Relaxed structures: amorphous SiO2/HfO2 with an oxide layer of 75% Tb and 25% W

Each slab has the added oxide between SiO2 below and HfO2 above. Learned potentials melted, quenched and relaxed it. DFT then relaxed only its middle, for up to 12 steps.

A slab (Hf24O111Si24Tb6W2), relaxed in r2SCAN:
167
Lattice="10.5 0 0 0 10.5 0 0 0 29" pbc="T T F"
O 6.88 1.986 5.043
O 9.453 3.037 5.032
O 0.9 5.006 5.136
O 8.8 5.603 5.257
O 7.811 8.13 5.278
O 8.746 0.333 5.416
O 3.539 5.602 5.434
O 6.226 5.941 5.536
Si 8.409 1.913 5.618
O 1.839 7.519 5.646
O 4.389 0.881 5.695
O 4.967 3.49 5.741
Si 9.922 4.499 5.652
Si 2.026 5.938 5.9
Si 7.684 6.596 5.879
O 2.057 10.131 5.947
Si 5.539 1.998 5.965
O 10.185 8.838 5.965
Si 8.664 9.329 6.026
Si 4.941 5.082 6.052
Si 1.22 8.806 6.389
Si 3.386 0.126 6.736
O 8.416 2.32 7.19
O 10.035 4.465 7.281
O 3.985 9.291 7.422
O 5.978 1.661 7.511
O 1.813 5.718 7.5
O 7.998 6.759 7.493
O 8.048 9.364 7.546
O 4.933 5.23 7.656
O 3.024 1.074 7.98
O 1.264 8.725 8.011
O 1.68 3.224 8.078
Si 0.859 4.606 8.195
O 5.887 7.891 8.205
Si 7.259 2.281 8.305
Si 7.469 8.053 8.345
Si 4.512 8.521 8.723
Si 2.825 2.382 8.816
O 6.737 3.707 8.902
Si 5.254 4.381 8.984
O 10.216 0.064 9.089
O 4.155 3.206 9.114
O 3.578 7.321 9.289
Si 0.624 9.224 9.416
O 7.874 1.413 9.53
O 0.543 4.974 9.731
O 7.719 8.126 9.913
O 4.785 9.5 10.001
Si 9.205 0.757 10.16
O 2.277 1.797 10.195
O 10.202 8.141 10.201
O 5.069 5.341 10.27
O 1.742 9.643 10.512
Si 3.958 6.476 10.629
O 10.078 1.936 10.929
Si 8.82 8.472 11.065
Si 1.161 5.102 11.229
O 2.596 5.822 11.185
Si 1.172 2.095 11.265
O 8.856 10.135 11.275
Si 4.82 9.13 11.598
O 4.626 7.485 11.71
O 1.389 3.583 11.796
Si 1.939 9.891 12.114
O 0.118 5.813 12.217
O 3.533 9.815 12.341
O 8.482 7.75 12.418
O 6.138 9.563 12.361
O 1.417 0.991 12.453
O 1.083 8.984 13.075
O 4.572 1.641 13.543
O 7.857 2.125 13.661
Si 10.152 5.474 13.741
Tb 9.98 1.836 13.848
O 3.398 4.401 13.909
Tb 6.454 0.432 14.011
O 8.555 5.396 14.03
O 0.197 3.966 14.112
Tb 7.143 7.232 14.089
W 3.606 2.774 14.518
O 5.883 5.415 14.689
O 0.431 6.286 14.92
O 9.777 0.168 15.144
Tb 7.376 3.736 15.133
Tb 0.648 8.642 15.131
O 5.896 9.042 15.133
O 2.037 2.169 15.192
O 8.849 8.183 15.262
O 3.525 7.275 15.427
Hf 4.256 5.553 15.807
O 4.718 3.087 15.882
O 2.449 9.839 15.871
O 9.439 2.82 15.964
O 6.927 1.367 16.195
Hf 0.498 4.326 16.171
Hf 4.206 8.97 16.212
O 7.484 6.542 16.599
O 2.477 4.685 16.666
Hf 8.876 0.978 16.825
W 8.6 7.99 17.069
Tb 2.288 1.082 17.257
O 4.565 0.346 17.353
O 6.841 3.706 17.377
O 10.363 8.049 17.438
O 10.182 5.434 17.525
O 7.965 9.61 17.463
O 5.127 5.894 17.567
O 0.213 0.232 17.662
Hf 5.719 2.019 17.842
O 0.896 3.017 17.877
O 4.178 8.356 18.1
O 3.789 2.73 18.344
Hf 7.162 5.362 18.371
O 8.541 1.855 18.6
Hf 2.446 4.151 18.647
O 8.324 7.157 18.852
O 2.548 10.29 19.14
O 2.797 5.983 19.205
Hf 10.13 6.363 19.369
Hf 4.571 6.705 19.401
Hf 0.615 10.031 19.438
Hf 4.567 9.976 19.409
Hf 9.847 3.018 19.474
O 8.675 4.689 19.543
O 5.788 1.082 19.616
O 0.744 4.644 19.936
O 5.875 5.177 19.871
O 0.55 1.425 20.043
O 0.572 8.101 19.971
O 5.653 8.373 20.021
O 4.575 3.042 21.604
O 9.824 3.037 21.596
O 4.575 6.542 21.603
O 9.823 6.54 21.596
O 4.576 10.044 21.603
O 9.825 10.042 21.6
O 1.855 3.043 21.791
O 7.104 3.044 21.797
O 1.854 6.542 21.796
O 7.104 6.545 21.803
O 1.856 10.041 21.794
O 7.105 10.046 21.798
Hf 0.74 1.291 22.077
Hf 5.99 1.295 22.087
Hf 0.742 4.79 22.078
Hf 5.992 4.794 22.088
Hf 0.742 8.291 22.079
Hf 5.993 8.296 22.086
Hf 3.326 3.042 23.186
Hf 8.58 3.042 23.184
Hf 3.328 6.541 23.188
Hf 8.582 6.542 23.187
Hf 3.328 10.041 23.186
Hf 8.579 10.044 23.186
O 2.183 1.294 23.603
O 4.625 1.292 23.563
O 7.434 1.295 23.611
O 9.878 1.292 23.556
O 2.183 4.791 23.608
O 4.626 4.793 23.562
O 7.436 4.793 23.614
O 9.878 4.79 23.553
O 2.184 8.293 23.609
O 4.626 8.291 23.559
O 7.436 8.298 23.613
O 9.878 8.287 23.555

A slab (Hf24O111Si24Tb6W2), relaxed in r2SCAN:
167
Lattice="10.5 0 0 0 10.5 0 0 0 30" pbc="T T F"
O 8.882 0.385 5.182
O 0.942 1.291 5.276
O 3.593 0.827 5.409
O 0.524 9.231 5.405
O 6.196 0.616 5.495
O 0.556 6.672 5.637
Si 10.387 0.167 5.762
O 2.601 3.229 5.918
Si 7.65 1.052 6.028
Si 2.325 1.642 6.018
O 7.774 2.646 5.975
O 9.667 4.363 6.133
O 2.803 8.039 6.141
O 5.389 7.23 6.324
Si 1.197 8.036 6.258
Si 4.857 0.524 6.393
O 7.023 5.058 6.398
O 4.294 5.002 6.729
Si 0.125 5.529 6.703
Si 8.195 3.984 6.754
Si 5.708 5.776 6.986
Si 4.173 8.086 7.002
Si 2.924 4.26 7.133
O 4.696 9.592 7.094
O 10.269 0.291 7.373
O 1.544 5.079 7.363
O 7.701 0.554 7.58
O 2.305 1.253 7.622
O 4.858 1.587 7.651
O 9.619 6.216 7.797
O 0.794 8.129 7.855
O 8.791 8.791 8.277
Si 8.999 10.402 8.283
O 8.339 3.732 8.351
Si 3.509 1.893 8.528
O 3.242 3.494 8.538
O 3.883 7.493 8.496
Si 9.894 7.629 8.533
O 5.988 5.991 8.574
Si 4.958 6.827 9.526
O 9.34 0.237 9.802
O 3.32 1.202 9.96
Si 8.525 3.966 9.965
O 10.326 7.509 10.081
O 1.512 9.598 10.182
O 9.95 4.68 10.327
O 5.74 7.94 10.402
O 4.15 5.857 10.571
O 8.744 2.514 10.652
O 7.282 4.643 10.71
Si 2.11 0.477 10.775
Si 9.714 1.303 10.956
O 0.844 1.491 10.963
Si 0.885 8.327 10.989
O 1.77 4.928 11.523
O 2.178 7.476 11.461
Si 2.91 6.05 11.637
O 7.839 9.02 11.596
Si 0.144 4.882 11.789
Si 6.35 8.396 11.835
O 2.892 0.022 12.133
O 0.008 8.862 12.256
O 9.26 0.64 12.377
O 5.388 1.784 12.36
Tb 6.302 4.948 12.543
Si 9.048 9.544 12.54
O 10.041 6.126 12.582
O 5.413 9.405 12.702
O 10.412 3.584 12.786
O 6.526 7.113 12.835
O 3.761 5.932 13.039
W 4.313 0.717 13.158
O 7.986 3.888 13.839
O 3.172 1.89 13.92
O 8.733 9.187 14.093
Si 9.592 3.641 14.195
O 5.425 3.91 14.331
Tb 9.482 6.991 14.479
O 2.601 7.812 14.474
Si 3.282 6.332 14.589
O 4.87 0.172 14.818
O 7.339 1.538 14.853
Tb 5.981 8.29 14.888
O 9.998 2.281 15.008
O 10.079 4.864 15.165
O 2.304 5.2 15.155
W 6.674 3.107 15.312
O 7.589 6.893 15.523
Tb 1.716 1.992 15.558
O 4.574 6.59 15.553
Tb 9.01 0.314 15.658
O 0.861 10.416 15.676
O 0.503 7.298 16.124
Hf 1.845 8.763 16.076
O 6.864 9.805 16.291
O 7.667 4.042 16.41
O 4.169 8.911 16.568
Hf 0.957 5.259 16.723
O 5.613 2.42 16.812
Hf 4.85 0.334 16.9
O 3.104 1.299 17.32
O 1.593 3.386 17.258
Tb 7.649 6.022 17.568
Hf 4.284 7.116 17.716
O 5.296 5.282 17.778
O 8.781 0.28 17.871
O 2.526 5.945 17.945
O 9.861 5.18 18.021
O 2.21 8.686 18.022
O 6.141 7.677 18.13
O 8.827 7.911 18.059
Hf 7.256 9.352 18.21
O 5.749 0.149 18.608
Hf 5.599 3.571 18.559
Hf 2.275 2.34 18.969
O 7.382 4.077 18.981
O 0.491 1.683 19.114
Hf 9.509 0.58 19.709
O 3.839 3.818 19.684
Hf 9.378 4.099 19.692
O 3.794 7.442 19.82
Hf 9.68 7.725 19.825
O 1.067 4.107 19.947
Hf 2.338 5.62 19.944
Hf 2.271 9.12 19.919
O 0.309 9.518 19.94
O 3.089 0.534 19.987
O 8.152 9.335 20.11
O 8.503 2.265 20.215
O 8.546 5.964 20.171
O 1.091 7.129 20.185
O 5.734 2.307 21.033
O 5.711 5.754 21.222
O 5.641 9.291 21.276
Hf 4.571 0.571 21.71
O 9.131 0.463 21.785
O 9.107 4.11 21.761
O 3.249 5.682 21.808
Hf 4.766 7.534 21.814
O 9.11 7.671 21.797
O 3.208 9.179 21.827
O 3.35 2.33 21.917
Hf 4.727 3.978 21.871
Hf 7.624 2.285 22.116
Hf 7.624 5.788 22.115
Hf 7.624 9.286 22.119
O 6.734 0.535 22.741
O 6.736 4.036 22.734
O 6.733 7.535 22.742
O 0.709 2.276 22.772
O 0.708 5.781 22.775
O 0.708 9.28 22.784
Hf 10.146 0.533 23.488
Hf 10.148 4.034 23.475
Hf 10.146 7.534 23.484
O 3.786 0.532 23.661
Hf 2.46 2.281 23.708
O 3.788 4.035 23.66
Hf 2.461 5.782 23.71
O 3.79 7.534 23.672
Hf 2.461 9.279 23.714
O 8.932 2.283 23.835
O 8.93 5.778 23.831
O 8.929 9.28 23.841
O 1.421 4.029 24.548
O 1.421 0.534 24.557
O 1.42 7.528 24.555

A slab (Hf24O111Si24Tb6W2), relaxed in r2SCAN:
167
Lattice="10.5 0 0 0 10.5 0 0 0 30" pbc="T T F"
O 8.595 2.858 5.394
O 0.786 3.398 5.57
O 10.207 0.818 5.658
O 5.875 2.416 5.715
O 2.65 5.409 5.732
O 3.262 2.797 5.868
O 3.583 8.041 5.942
O 1.741 9.798 5.934
Si 10.053 2.413 5.996
O 4.184 0.282 6.154
Si 7.246 3.088 6.295
Si 2.167 3.931 6.273
Si 4.482 1.883 6.399
O 9.866 8.601 6.352
O 5.073 6.066 6.506
Si 3.532 6.531 6.546
O 7.477 7.368 6.543
Si 3.209 9.513 6.529
Si 0.245 10.005 6.468
O 7.181 4.684 6.577
Si 6.567 6.095 7.08
Si 8.673 8.107 7.376
O 10.048 2.59 7.606
O 7.49 2.323 7.704
O 2.063 4.099 7.907
O 4.572 2.184 7.988
O 2.935 6.519 8.066
O 3.147 9.309 8.132
O 0.291 10.341 8.058
O 8.343 9.506 8.171
Si 8.811 2.454 8.626
O 8.938 7.068 8.645
O 6.499 6.269 8.701
Si 2.335 5.307 8.978
Si 9.527 10.202 9.068
O 8.989 1.138 9.54
Si 4.089 2.615 9.482
Si 3.31 9.98 9.645
O 8.889 3.694 9.669
Si 7.627 6.872 9.691
O 3.296 1.139 9.831
O 3.402 4.127 9.767
O 1.219 5.79 9.972
O 5.52 2.762 10.262
O 2.045 9.22 10.357
O 4.628 9.389 10.383
O 9.886 9.389 10.393
O 6.863 8.067 10.469
O 8.091 5.891 10.852
Si 8.708 4.435 11.103
Si 0.706 8.941 11.184
Si 5.538 8.442 11.354
Si 0.887 5.92 11.568
Si 6.199 2.634 11.713
O 0.365 7.458 11.715
O 10.176 4.811 11.815
O 6.729 1.123 11.918
O 7.536 3.597 11.909
O 4.663 7.166 11.907
O 2.285 5.89 12.392
O 0.888 9.937 12.476
O 6.091 9.251 12.649
O 4.949 2.784 12.773
O 3.339 0.481 12.905
Si 3.504 6.836 13.058
Si 6.615 0.161 13.224
O 2.822 8.335 13.26
Si 2.305 9.837 13.39
Si 4.225 1.643 13.706
O 0.707 2.434 13.733
O 7.976 0.341 14.051
Tb 10.13 0.54 14.177
O 5.51 0.771 14.295
O 3.997 6.28 14.462
O 7.559 8.124 14.766
O 1.611 10.066 14.827
O 3.355 2.197 14.886
O 1.857 4.663 15.1
O 9.716 4.485 15.211
W 0.617 3.386 15.26
O 9.799 1.915 15.805
O 9.347 9.742 16.134
Tb 7.812 1.303 16.315
Tb 3.466 5.331 16.41
W 7.941 8.388 16.4
Tb 0.829 8.592 16.4
O 7.114 3.35 16.714
O 9.444 7.223 16.658
Tb 3.255 1.437 16.902
O 1.389 2.898 16.947
Tb 8.462 5.171 16.872
O 6.778 9.858 16.9
O 6.892 6.837 17.012
O 4.366 3.355 17.247
O 1.953 6.894 17.156
O 2.037 10.024 17.46
Hf 5.979 3.311 18.395
O 4.944 1.193 18.602
O 7.488 1.478 18.627
O 10.138 4.944 18.637
O 4.947 5.356 18.645
O 7.835 8.49 18.723
O 2.289 4.869 18.771
O 0.223 8.51 18.802
O 10.303 1.5 18.911
O 7.424 4.918 18.851
Hf 1.074 6.529 18.934
O 5.175 8.489 18.862
O 2.352 1.607 18.957
Hf 6.469 10.191 19.038
Hf 1.124 3.222 19.133
Hf 6.443 6.787 19.094
Hf 1.117 10.422 19.17
O 2.655 6.942 20.151
Hf 3.845 1.539 20.344
Hf 8.855 1.532 20.343
Hf 3.755 5.001 20.273
Hf 9.153 8.462 20.314
Hf 8.879 4.896 20.384
Hf 3.92 8.5 20.411
O 2.683 10.095 20.395
O 5.114 3.26 20.472
O 7.898 6.757 20.549
O 7.887 10.217 20.514
O 7.877 3.2 20.669
O 2.615 3.286 20.654
O 10.428 6.702 20.731
O 10.413 3.336 20.775
O 5.155 6.726 20.826
O 10.393 10.174 20.834
O 5.207 10.29 20.794
O 9.294 1.497 22.444
O 4.04 4.994 22.448
O 9.288 4.996 22.445
O 9.291 8.488 22.448
O 4.043 1.491 22.45
O 4.042 8.494 22.451
O 1.319 1.489 22.646
O 6.571 1.491 22.637
O 6.567 4.991 22.638
O 1.319 8.485 22.649
O 6.569 8.491 22.639
O 1.317 4.991 22.651
Hf 0.204 3.24 22.932
Hf 5.453 3.24 22.929
Hf 0.203 6.738 22.938
Hf 5.452 6.741 22.928
Hf 0.206 10.238 22.931
Hf 5.452 10.241 22.932
Hf 2.79 1.488 24.036
Hf 8.04 1.491 24.027
Hf 2.791 4.988 24.037
Hf 8.037 4.99 24.029
Hf 2.79 8.487 24.038
Hf 8.038 8.489 24.03
O 4.083 3.24 24.402
O 9.331 3.243 24.401
O 4.086 6.741 24.404
O 9.332 6.74 24.409
O 4.084 10.243 24.407
O 9.332 10.243 24.398
O 1.642 3.239 24.462
O 6.89 3.24 24.455
O 1.643 6.738 24.468
O 6.891 6.741 24.453
O 1.641 10.237 24.461
O 6.891 10.241 24.456

A slab (Hf24O111Si24Tb6W2), relaxed in r2SCAN:
167
Lattice="10.5 0 0 0 10.5 0 0 0 29" pbc="T T F"
O 2.804 2.815 5.041
O 8.186 3.61 5.022
O 5.684 2.677 5.188
O 4.209 0.537 5.252
O 9.304 6.249 5.279
O 7.726 0.898 5.406
O 0.268 4.088 5.362
O 0.856 7.983 5.463
Si 4.201 2.12 5.614
Si 7.235 2.443 5.697
Si 9.264 4.665 5.695
O 8.827 8.846 5.705
O 6.186 9.282 5.684
O 3.549 8.567 5.771
Si 1.425 3.113 5.932
Si 9.853 7.605 6.015
Si 4.667 9.713 6.072
Si 7.643 9.903 6.098
O 0.707 1.694 6.326
Si 2.077 8.446 6.447
O 1.689 9.894 7.051
O 4.124 2.274 7.22
O 8.797 4.752 7.25
O 7.365 2.613 7.319
O 1.978 3.761 7.318
Si 0.971 0.713 7.609
O 10.065 7.369 7.641
O 2.145 7.383 7.68
O 4.688 10.034 7.661
O 7.71 10.076 7.708
Si 2.926 2.761 8.186
Si 7.881 3.848 8.236
O 10.11 0.345 8.372
O 1.993 1.491 8.616
Si 0.854 7.152 8.644
Si 8.731 10.212 8.937
O 6.705 4.558 9.051
O 0.775 5.554 9.079
Si 4.185 10.072 9.234
O 9.127 3.677 9.376
O 3.259 3.603 9.477
O 4.151 8.454 9.637
O 8.896 8.778 9.685
O 4.905 0.869 9.94
O 1.25 8.006 9.945
O 8.105 0.731 10.004
Si 10.079 4.87 9.974
O 6.862 6.993 10.132
O 2.683 10.204 10.07
O 9.241 6.212 10.234
Si 6.39 5.444 10.414
O 4.772 5.47 10.433
Si 2.698 8.594 10.43
Si 8.352 7.503 10.511
Si 3.733 4.33 10.81
O 0.181 4.353 11.415
Si 7.486 0.447 11.468
Si 4.938 1.541 11.46
O 6.753 9.541 11.641
O 4.274 3.045 11.674
O 2.64 5.216 11.65
O 6.512 1.714 11.804
O 6.89 4.861 11.812
O 2.772 8.397 11.996
O 8.467 7.723 12.127
O 8.691 0.544 12.54
O 4.283 0.575 12.544
Si 1.226 4.96 12.486
O 5.247 7.514 12.532
Tb 2.188 10.475 12.93
O 0.598 1.575 13.05
O 0.795 6.457 13.027
W 6.841 8.007 13.063
O 0.556 9.155 13.328
Tb 3.387 6.991 13.57
O 1.742 4.101 13.733
O 8.544 2.962 13.795
W 9.534 1.484 13.87
Tb 6.641 4.339 13.924
Si 0.428 7.758 14.023
O 7.123 6.635 14.18
O 4.402 5.162 14.338
O 6.708 9.321 14.306
O 5.202 2.633 14.536
O 2.665 1.421 14.709
Hf 3.407 3.467 14.749
O 3.58 9.091 14.659
Tb 5.027 0.418 14.779
O 9.289 0.219 15.112
O 9.7 7.685 15.069
O 1.651 7.482 15.173
O 10.418 2.446 15.695
O 7.88 3.934 16.134
Tb 8.066 9.239 16.189
Si 9.516 3.665 16.349
O 10.401 5.021 16.311
O 6.373 0.331 16.516
Hf 1.738 1.343 16.537
Hf 3.076 8.748 16.559
O 2.817 3.197 16.693
Hf 0.217 6.887 16.758
O 3.653 0.321 16.878
O 4.825 7.878 17.112
O 1.304 9.877 17.101
O 8.798 7.327 17.352
O 2.282 7.05 17.493
O 5.235 3.336 17.738
O 9.294 3.269 17.93
O 8.896 10.229 17.956
Hf 5.247 1.1 18.05
Hf 7.149 3.709 18.117
O 1.273 1.93 18.459
Hf 3.344 3.519 18.7
O 6.848 5.596 18.753
O 7.046 1.81 18.897
O 0.267 7.062 18.892
Hf 5.304 7.173 18.861
Tb 0.249 10.272 19.131
O 1.575 4.564 19.177
O 6.978 8.168 19.221
O 5.626 10.135 19.177
Hf 8.623 6.877 19.277
Hf 2.158 6.561 19.439
Hf 10.497 3.277 19.51
O 3.994 5.35 19.524
Hf 7.571 10.258 19.46
O 3.927 1.896 19.589
O 3.685 8.045 19.718
O 9.318 4.963 19.909
O 9.592 1.48 19.979
O 9.235 8.771 19.998
O 2.561 3.302 21.528
O 7.812 3.31 21.531
O 2.566 6.808 21.527
O 7.814 6.806 21.532
O 2.564 10.313 21.531
O 7.815 10.307 21.532
O 5.09 3.305 21.725
O 10.339 3.308 21.727
O 5.092 6.808 21.728
O 10.342 6.806 21.721
O 5.094 10.307 21.722
O 10.341 10.307 21.729
Hf 3.975 1.556 22.015
Hf 9.227 1.556 22.015
Hf 3.979 5.056 22.011
Hf 9.226 5.057 22.015
Hf 3.98 8.558 22.013
Hf 9.228 8.556 22.015
Hf 1.313 3.305 23.114
Hf 6.56 3.306 23.115
Hf 1.314 6.805 23.11
Hf 6.564 6.806 23.118
Hf 1.314 10.306 23.116
Hf 6.563 10.306 23.115
O 0.165 1.557 23.542
O 2.606 1.558 23.491
O 5.414 1.556 23.541
O 7.855 1.559 23.486
O 0.167 5.059 23.54
O 2.608 5.056 23.481
O 5.415 5.056 23.54
O 7.857 5.058 23.49
O 0.167 8.554 23.541
O 2.608 8.558 23.482
O 5.416 8.56 23.543
O 7.858 8.556 23.488

A slab (Hf24O111Si24Tb6W2), relaxed in r2SCAN:
167
Lattice="10.5 0 0 0 10.5 0 0 0 30" pbc="T T F"
O 7.322 1.73 5.469
O 6.641 9.567 5.549
O 9.236 10.458 5.578
O 7.495 7.1 5.735
O 0.609 8.67 5.694
O 7.77 4.581 5.787
O 1.306 0.767 5.938
Si 7.697 0.242 6.022
O 10.034 6.24 6.001
O 4.83 7.526 6.137
O 2.22 6.694 6.195
Si 0.179 10.134 6.232
Si 6.352 8.117 6.281
O 3.028 2.708 6.408
Si 7.357 3.101 6.376
Si 8.454 5.959 6.377
O 4.219 4.967 6.497
Si 0.727 7.261 6.495
Si 3.73 6.478 6.761
O 5.844 3.1 6.993
Si 1.938 1.7 7.11
Si 4.263 3.494 7.164
O 8.655 2.882 7.304
O 7.672 0.173 7.656
O 0.671 2.4 7.911
O 6.643 8.289 7.864
O 0.143 10.117 7.863
O 8.443 6.073 8.011
O 0.541 7.594 8.095
O 2.887 0.908 8.196
O 3.634 6.554 8.359
Si 9.725 2.888 8.492
Si 7.491 9.409 8.665
O 3.903 3.24 8.756
Si 0.024 8.908 8.943
O 10.012 4.357 9.127
O 8.887 8.753 9.097
Si 8.834 5.369 9.422
Si 3.365 1.838 9.526
O 4.917 1.411 9.906
O 9.173 2.085 9.858
Si 3.367 6.979 9.857
O 6.673 9.823 9.959
O 7.775 4.308 10.081
O 3.554 8.558 10.097
O 1.866 6.5 10.267
O 2.156 2.796 10.364
O 0.558 9.368 10.353
O 9.603 6.344 10.504
O 2.651 0.511 10.701
Si 5.901 0.483 10.737
O 4.41 6.218 10.854
Si 8.001 2.914 11.034
Si 0.577 6.191 11.162
Tb 0.381 0.864 11.274
Si 3.444 9.696 11.258
O 7.103 1.427 11.351
Si 2.075 3.529 11.788
O 0.871 4.706 11.832
O 4.935 10.137 11.751
O 6.827 3.619 12.149
O 9.104 2.771 12.273
O 3.492 4.167 12.277
Si 4.187 5.646 12.348
O 0.614 7.232 12.431
O 2.62 9.095 12.552
O 1.417 2.493 12.848
O 9.77 0.05 12.987
Si 7.015 4.835 13.216
O 5.579 5.641 13.19
O 8.384 5.67 13.239
O 3.131 6.585 13.164
Si 2.006 7.751 13.186
Tb 7.295 1.862 13.758
Tb 10.332 3.639 13.891
O 5.233 0.954 14.102
Tb 9.555 7.131 14.441
Si 9.848 0.156 14.592
O 7.018 3.921 14.573
O 1.463 7.88 14.68
O 9.309 1.689 14.986
O 0.382 5.455 14.997
O 0.908 0.151 15.096
O 9.034 9.415 15.301
W 5.207 0.656 15.857
O 6.774 1.705 16.028
O 6.165 9.589 15.967
Tb 5.403 4.117 16.14
Hf 1.836 6.609 16.24
O 8.346 6.796 16.216
O 3.489 10.113 16.267
O 4.301 2.26 16.37
O 3.383 5.255 16.378
W 1.597 10.431 16.801
Hf 7.804 8.751 17.045
O 2.13 1.638 17.18
O 1.204 8.635 17.157
O 3.543 7.464 17.344
Tb 8.563 2.041 17.522
O 7.324 4.199 17.482
O 0.413 6.271 17.605
O 0.023 0.455 17.743
Hf 8.845 5.584 17.905
O 9.929 3.801 18.007
O 7.817 10.472 18.026
O 5.093 0.512 18.074
O 6.14 8.038 18.072
Hf 4.165 9.136 18.244
O 4.888 3.979 18.259
Hf 3.575 2.351 18.528
Hf 3.653 5.775 18.556
O 8.738 7.62 18.613
O 2.423 4.195 18.714
O 2.438 10.122 18.762
O 7.385 2.228 19.413
Hf 0.525 7.417 19.413
O 2.384 6.911 19.548
Hf 0.68 3.765 19.613
Hf 6.38 3.962 19.619
O 7.638 5.564 19.647
Hf 6.496 0.385 19.674
Hf 0.79 0.498 19.711
O 2.062 2.092 19.844
Hf 6.911 7.549 19.877
O 5.041 5.794 20.043
O 10.051 2.101 20.096
O 4.895 2.194 20.117
O 10.255 5.628 20.055
O 4.901 9.199 20.084
O 10.448 9.214 20.131
O 7.523 9.314 20.345
O 0.816 0.445 21.773
O 6.065 0.445 21.763
O 0.814 3.943 21.77
O 6.063 3.947 21.763
O 0.816 7.448 21.769
O 6.064 7.444 21.761
O 3.537 0.448 21.956
O 8.79 0.445 21.963
O 3.533 3.945 21.955
O 8.788 3.947 21.963
O 3.538 7.446 21.963
O 8.786 7.449 21.958
Hf 4.653 2.197 22.242
Hf 4.651 5.695 22.245
Hf 9.901 5.699 22.248
Hf 4.654 9.197 22.243
Hf 9.905 2.196 22.255
Hf 9.905 9.196 22.254
Hf 7.317 0.444 23.349
Hf 7.314 3.945 23.349
Hf 7.314 7.445 23.348
Hf 2.072 0.445 23.354
Hf 2.067 3.944 23.353
Hf 2.067 7.445 23.354
O 0.773 2.197 23.731
O 6.021 2.198 23.716
O 0.769 5.7 23.721
O 6.017 5.696 23.72
O 0.775 9.195 23.729
O 6.021 9.197 23.717
O 3.217 2.196 23.772
O 8.462 2.196 23.776
O 3.212 5.692 23.773
O 8.46 5.698 23.772
O 3.218 9.199 23.772
O 8.463 9.194 23.776
